Relaxed crystal structures

Sc6Al2C (Fm-3m), relaxed in r2SCAN:
{"group": "Fm-3m", "cell": {"a": 8.955}, "sites": [["Sc", "24e", 0.2462, 0, 0], ["Al", "8c", 0.25, 0.25, 0.25], ["C", "4a", 0, 0, 0]]}

LiSc4Al3 (R-3m), relaxed in r2SCAN:
{"group": "R-3m", "cell": {"a": 4.795, "c": 23.584}, "sites": [["Li", "3a", 0, 0, 0], ["Sc", "6c", 0, 0, 0.1244], ["Sc", "6c", 0, 0, 0.3749], ["Al", "3b", 0, 0, 0.5], ["Al", "6c", 0, 0, 0.2522]]}

LiSc4Al3 (Im-3m), relaxed in r2SCAN:
{"group": "Im-3m", "cell": {"a": 6.79}, "sites": [["Li", "2a", 0, 0, 0], ["Al", "6b", 0, 0.5, 0.5], ["Sc", "8c", 0.25, 0.25, 0.25]]}

Sc4RuAl3 (P4/mmm), relaxed in r2SCAN:
{"group": "P4/mmm", "cell": {"a": 3.308, "c": 13.53}, "sites": [["Sc", "2g", 0, 0, 0.1103], ["Sc", "2g", 0, 0, 0.3692], ["Ru", "1c", 0.5, 0.5, 0], ["Al", "1d", 0.5, 0.5, 0.5], ["Al", "2h", 0.5, 0.5, 0.2389]]}

Sc4RuAl3 (Im-3m), relaxed in r2SCAN:
{"group": "Im-3m", "cell": {"a": 6.656}, "sites": [["Ru", "2a", 0, 0, 0], ["Al", "6b", 0, 0.5, 0.5], ["Sc", "8c", 0.25, 0.25, 0.25]]}

Sc4RhAl3 (Im-3m), relaxed in r2SCAN:
{"group": "Im-3m", "cell": {"a": 6.665}, "sites": [["Rh", "2a", 0, 0, 0], ["Al", "6b", 0, 0.5, 0.5], ["Sc", "8c", 0.25, 0.25, 0.25]]}

Sc3Ni2Al4 (P-6), relaxed in r2SCAN:
{"group": "P-6", "cell": {"a": 7.101, "c": 3.412}, "sites": [["Sc", "3j", 0.0274, 0.4161, 0], ["Ni", "1a", 0, 0, 0], ["Ni", "1d", "1/3", "2/3", 0.5], ["Al", "1f", "2/3", "1/3", 0.5], ["Al", "3k", 0.2482, 0.2454, 0.5]]}

Sc2RhAl (P4/mmm), relaxed in r2SCAN:
{"group": "P4/mmm", "cell": {"a": 3.299, "c": 6.598}, "sites": [["Sc", "2g", 0, 0, 0.2334], ["Rh", "1c", 0.5, 0.5, 0], ["Al", "1d", 0.5, 0.5, 0.5]]}

Sc2RhAl (Fm-3m), relaxed in r2SCAN:
{"group": "Fm-3m", "cell": {"a": 6.602}, "sites": [["Al", "4a", 0, 0, 0], ["Rh", "4b", 0.5, 0.5, 0.5], ["Sc", "8c", 0.25, 0.25, 0.25]]}
